Relaxed structures from a DFT study of cyclo[CH2CH2CH2CHCH] adsorbed on Al/Ni-terminated NiAl(110)

They can include metastable forms and reference structures, such as a clean host or a free molecule. Learned potentials proposed many of the starting structures, and made any amorphous part.

A slab (Al32C5H8Ni32), relaxed in rev-vdW-DF2 with the first 32 atoms held:
77
Lattice="9.9787 0 0 -3.3262 9.408 0 0 0 25" pbc="T T F"
Ni 0 0 6
Al 2.495 0 6
Ni 4.989 0 6
Al 7.484 0 6
Al -0.832 2.352 6
Ni 1.663 2.352 6
Al 4.158 2.352 6
Ni 6.652 2.352 6
Ni -1.663 4.704 6
Al 0.832 4.704 6
Ni 3.326 4.704 6
Al 5.821 4.704 6
Al -2.495 7.056 6
Ni 0 7.056 6
Al 2.495 7.056 6
Ni 4.989 7.056 6
Al 0.832 1.176 8.037
Ni 3.326 1.176 8.037
Al 5.821 1.176 8.037
Ni 8.316 1.176 8.037
Ni 0 3.528 8.037
Al 2.495 3.528 8.037
Ni 4.989 3.528 8.037
Al 7.484 3.528 8.037
Al -0.832 5.88 8.037
Ni 1.663 5.88 8.037
Al 4.158 5.88 8.037
Ni 6.653 5.88 8.037
Ni -1.663 8.232 8.037
Al 0.832 8.232 8.037
Ni 3.326 8.232 8.037
Al 5.821 8.232 8.037
Al 2.495 0.002 10.048
Ni 1.657 2.364 10.021
Ni -1.65 4.704 10.019
Al 0.842 4.718 10.038
Ni 3.33 4.7 10.027
Al 5.822 4.705 10.047
Al 2.49 7.049 10.049
Ni -0.004 7.059 10.028
Ni 4.977 7.057 10.023
Ni 1.668 9.397 10.024
Al 7.499 0.022 10.129
Ni 9.963 0.011 10.055
Al 4.157 2.348 10.05
Ni 6.668 2.341 10.057
Al 9.13 2.328 10.124
Al 7.481 7.055 10.05
Ni 3.325 1.172 11.983
Ni 4.99 3.527 11.965
Ni 0.048 3.598 11.95
Ni 1.664 5.88 11.988
Ni 6.649 5.879 11.982
Ni -1.664 8.233 11.966
Ni 3.288 8.174 11.981
Al 0.855 1.183 12.099
Al 5.796 1.167 12.105
Al 7.483 3.557 12.094
Al 5.822 8.206 12.1
Al 2.506 3.527 12.173
Al -0.836 5.892 12.173
Al 4.158 5.86 12.165
Al 0.816 8.226 12.167
Ni 8.312 1.175 12.357
H 3.544 8.425 14.336
C 9.022 0.972 14.361
C 7.841 1.754 14.36
H 0.02 1.457 14.463
H 7.904 2.843 14.462
H 5.731 1.127 14.736
H 5.937 8.192 14.728
C 6.754 1.03 15.144
C 5.451 9.095 15.14
C 3.92 8.985 15.216
H 3.568 8.453 16.111
H 5.885 9.236 16.149
H 6.722 1.485 16.152

A slab (Al32C5H8Ni32), relaxed in rev-vdW-DF2 with the first 32 atoms held:
77
Lattice="9.9787 0 0 -3.3262 9.408 0 0 0 25" pbc="T T F"
Ni 0 0 6
Al 2.495 0 6
Ni 4.989 0 6
Al 7.484 0 6
Al -0.832 2.352 6
Ni 1.663 2.352 6
Al 4.158 2.352 6
Ni 6.652 2.352 6
Ni -1.663 4.704 6
Al 0.832 4.704 6
Ni 3.326 4.704 6
Al 5.821 4.704 6
Al -2.495 7.056 6
Ni 0 7.056 6
Al 2.495 7.056 6
Ni 4.989 7.056 6
Al 0.832 1.176 8.037
Ni 3.326 1.176 8.037
Al 5.821 1.176 8.037
Ni 8.316 1.176 8.037
Ni 0 3.528 8.037
Al 2.495 3.528 8.037
Ni 4.989 3.528 8.037
Al 7.484 3.528 8.037
Al -0.832 5.88 8.037
Ni 1.663 5.88 8.037
Al 4.158 5.88 8.037
Ni 6.653 5.88 8.037
Ni -1.663 8.232 8.037
Al 0.832 8.232 8.037
Ni 3.326 8.232 8.037
Al 5.821 8.232 8.037
Ni 0.005 0.01 10.044
Ni 4.99 0 10.028
Ni 1.657 2.345 10.036
Ni 6.65 2.352 10.025
Ni -1.664 4.707 10.028
Ni 3.326 4.704 10.027
Ni 0 7.056 10.025
Ni 4.988 7.055 10.026
Al 2.495 0 10.059
Al 4.158 2.353 10.056
Al 9.146 2.354 10.06
Al 0.831 4.706 10.055
Al 5.821 4.704 10.059
Al 2.494 7.057 10.059
Al 7.482 7.056 10.056
Al 4.157 9.407 10.055
Ni 3.327 1.175 11.976
Ni 8.314 1.174 11.975
Ni -0.002 3.532 11.976
Ni 4.988 3.528 11.982
Ni 1.661 5.88 11.982
Ni 6.653 5.881 11.983
Ni -1.667 8.233 11.976
Ni 3.325 8.234 11.983
Al 2.495 3.53 12.139
Al 5.815 8.226 12.145
Al 0.832 1.181 12.245
Al 5.821 1.177 12.157
Al 7.482 3.527 12.155
Al -0.833 5.883 12.157
Al 4.156 5.88 12.159
Al 0.829 8.231 12.156
H 9.126 1.145 14.922
H 3.33 1.234 14.91
H 2.469 3.427 14.854
H 0.119 3.626 14.9
H -2.096 9 14.931
C 1.246 0.661 15.157
C 0.165 1.466 15.154
C 2.486 1.379 15.611
C 0.497 2.861 15.604
C 2.043 2.861 15.702
H 2.82 0.977 16.585
H 0.013 3.069 16.576
H 2.407 3.353 16.614

A slab (Al32C5H8Ni32), relaxed in rev-vdW-DF2 with the first 32 atoms held:
77
Lattice="9.9787 0 0 -3.3262 9.408 0 0 0 25" pbc="T T F"
Ni 0 0 6
Al 2.495 0 6
Ni 4.989 0 6
Al 7.484 0 6
Al -0.832 2.352 6
Ni 1.663 2.352 6
Al 4.158 2.352 6
Ni 6.652 2.352 6
Ni -1.663 4.704 6
Al 0.832 4.704 6
Ni 3.326 4.704 6
Al 5.821 4.704 6
Al -2.495 7.056 6
Ni 0 7.056 6
Al 2.495 7.056 6
Ni 4.989 7.056 6
Al 0.832 1.176 8.037
Ni 3.326 1.176 8.037
Al 5.821 1.176 8.037
Ni 8.316 1.176 8.037
Ni 0 3.528 8.037
Al 2.495 3.528 8.037
Ni 4.989 3.528 8.037
Al 7.484 3.528 8.037
Al -0.832 5.88 8.037
Ni 1.663 5.88 8.037
Al 4.158 5.88 8.037
Ni 6.653 5.88 8.037
Ni -1.663 8.232 8.037
Al 0.832 8.232 8.037
Ni 3.326 8.232 8.037
Al 5.821 8.232 8.037
Ni 4.99 0.001 10.026
Ni 9.977 0.001 10.024
Ni 1.663 2.352 10.029
Ni 6.652 2.352 10.026
Ni -1.658 4.712 10.038
Ni 3.328 4.705 10.026
Ni -0.006 7.048 10.04
Ni 4.987 7.056 10.027
Al 2.496 0.001 10.054
Al 7.484 0 10.059
Al -0.832 2.353 10.058
Al 4.158 2.353 10.06
Al 0.832 4.703 10.06
Al 5.821 4.704 10.055
Al 2.494 7.057 10.057
Al 7.482 7.057 10.059
Ni 3.325 1.174 11.983
Ni 8.317 1.176 11.982
Ni 0.004 3.528 11.982
Ni 4.992 3.53 11.983
Ni 1.664 5.877 11.978
Ni 6.654 5.879 11.976
Ni -1.661 8.232 11.973
Ni 3.327 8.23 11.983
Al 7.482 3.524 12.141
Al 0.836 8.235 12.142
Al 0.832 1.171 12.153
Al 5.822 1.176 12.158
Al 2.5 3.528 12.152
Al -0.831 5.879 12.241
Al 4.16 5.88 12.158
Al 5.823 8.232 12.156
H 0.102 3.378 14.622
H 7.76 3.641 15.003
H 1.592 5.179 14.997
H 7.516 6.295 15.024
H -0.059 7.264 15.059
C -1.56 5.716 15.23
C -0.309 6.217 15.241
C -0.092 3.865 15.597
C 8.397 4.272 15.65
C 0.705 5.187 15.656
H 0.19 3.15 16.381
H 7.971 4.186 16.667
H 1.074 5.412 16.675

A slab (Al32C5H8Ni32), relaxed in rev-vdW-DF2 with the first 32 atoms held:
77
Lattice="9.9787 0 0 -3.3262 9.408 0 0 0 25" pbc="T T F"
Ni 0 0 6
Al 2.495 0 6
Ni 4.989 0 6
Al 7.484 0 6
Al -0.832 2.352 6
Ni 1.663 2.352 6
Al 4.158 2.352 6
Ni 6.652 2.352 6
Ni -1.663 4.704 6
Al 0.832 4.704 6
Ni 3.326 4.704 6
Al 5.821 4.704 6
Al -2.495 7.056 6
Ni 0 7.056 6
Al 2.495 7.056 6
Ni 4.989 7.056 6
Al 0.832 1.176 8.037
Ni 3.326 1.176 8.037
Al 5.821 1.176 8.037
Ni 8.316 1.176 8.037
Ni 0 3.528 8.037
Al 2.495 3.528 8.037
Ni 4.989 3.528 8.037
Al 7.484 3.528 8.037
Al -0.832 5.88 8.037
Ni 1.663 5.88 8.037
Al 4.158 5.88 8.037
Ni 6.653 5.88 8.037
Ni -1.663 8.232 8.037
Al 0.832 8.232 8.037
Ni 3.326 8.232 8.037
Al 5.821 8.232 8.037
Ni -0.001 0.002 10.027
Ni 4.99 0.001 10.026
Ni 1.663 2.35 10.026
Ni 6.652 2.352 10.026
Ni -1.658 4.713 10.04
Ni 3.327 4.704 10.029
Ni -0.006 7.049 10.038
Ni 4.988 7.057 10.024
Al 2.495 0 10.055
Al 7.485 0 10.059
Al -0.832 2.353 10.057
Al 4.158 2.352 10.06
Al 0.833 4.704 10.06
Al 5.821 4.703 10.054
Al -2.496 7.057 10.059
Al 2.494 7.056 10.057
Ni 3.325 1.172 11.983
Ni 8.318 1.176 11.983
Ni 0.004 3.529 11.979
Ni 4.992 3.529 11.983
Ni 1.666 5.876 11.982
Ni 6.654 5.878 11.973
Ni -1.661 8.231 11.976
Ni 3.328 8.231 11.981
Al 7.484 3.524 12.143
Al 0.836 8.235 12.14
Al 0.832 1.175 12.159
Al 5.822 1.175 12.158
Al 2.497 3.522 12.152
Al -0.829 5.88 12.241
Al 4.164 5.881 12.153
Al 5.822 8.23 12.156
H 1.854 5.826 14.616
H 0.628 3.838 14.997
H -1.729 7.321 15.022
H 0.863 7.941 14.997
H 8.101 4.733 15.06
C -0.965 5.306 15.241
C -0.892 6.652 15.228
C 1.333 5.856 15.592
C 0.47 7.136 15.645
C 0.336 4.676 15.655
H 2.102 5.818 16.375
H 0.243 4.257 16.674
H 0.416 7.568 16.662

A slab (Al32C5H8Ni32), relaxed in rev-vdW-DF2 with the first 32 atoms held:
77
Lattice="9.9787 0 0 -3.3262 9.408 0 0 0 25" pbc="T T F"
Ni 0 0 6
Al 2.495 0 6
Ni 4.989 0 6
Al 7.484 0 6
Al -0.832 2.352 6
Ni 1.663 2.352 6
Al 4.158 2.352 6
Ni 6.652 2.352 6
Ni -1.663 4.704 6
Al 0.832 4.704 6
Ni 3.326 4.704 6
Al 5.821 4.704 6
Al -2.495 7.056 6
Ni 0 7.056 6
Al 2.495 7.056 6
Ni 4.989 7.056 6
Al 0.832 1.176 8.037
Ni 3.326 1.176 8.037
Al 5.821 1.176 8.037
Ni 8.316 1.176 8.037
Ni 0 3.528 8.037
Al 2.495 3.528 8.037
Ni 4.989 3.528 8.037
Al 7.484 3.528 8.037
Al -0.832 5.88 8.037
Ni 1.663 5.88 8.037
Al 4.158 5.88 8.037
Ni 6.653 5.88 8.037
Ni -1.663 8.232 8.037
Al 0.832 8.232 8.037
Ni 3.326 8.232 8.037
Al 5.821 8.232 8.037
Ni 1.655 2.36 10.028
Ni -1.647 4.703 10.012
Al 0.842 4.716 10.044
Ni 3.332 4.695 10.028
Al 5.822 4.704 10.046
Al 2.49 7.045 10.045
Al -2.492 7.054 10.048
Ni -0.002 7.06 10.028
Ni 4.98 7.057 10.017
Ni 1.671 9.398 10.024
Al 2.497 0.002 10.053
Al 7.504 0.026 10.128
Ni 9.969 0.008 10.059
Al 4.158 2.346 10.052
Ni 6.661 2.342 10.051
Al 9.129 2.322 10.126
Ni 3.332 1.173 11.987
Ni 5.001 3.514 11.971
Ni 0.038 3.594 11.955
Ni 1.667 5.881 11.99
Ni 6.655 5.88 11.973
Ni -1.664 8.232 11.973
Ni 3.293 8.17 11.964
Al 0.858 1.181 12.118
Al 5.815 1.155 12.12
Al 7.489 3.573 12.074
Al 5.82 8.186 12.093
Al 2.511 3.526 12.169
Al -0.832 5.895 12.171
Al 4.161 5.855 12.158
Al 0.822 8.229 12.169
Ni 8.341 1.136 12.385
C 7.682 1.268 14.415
C 9.081 1.459 14.397
H -0.465 2.462 14.41
H 6.999 2.121 14.487
H 5.458 7.93 14.512
H 3.226 8.795 14.743
H -2.601 9.381 14.763
C 7.343 0.007 15.196
C 9.761 0.353 15.193
C 5.357 8.672 15.327
H 6.976 0.324 16.19
H 0.035 0.777 16.183
H 5.442 8.101 16.262
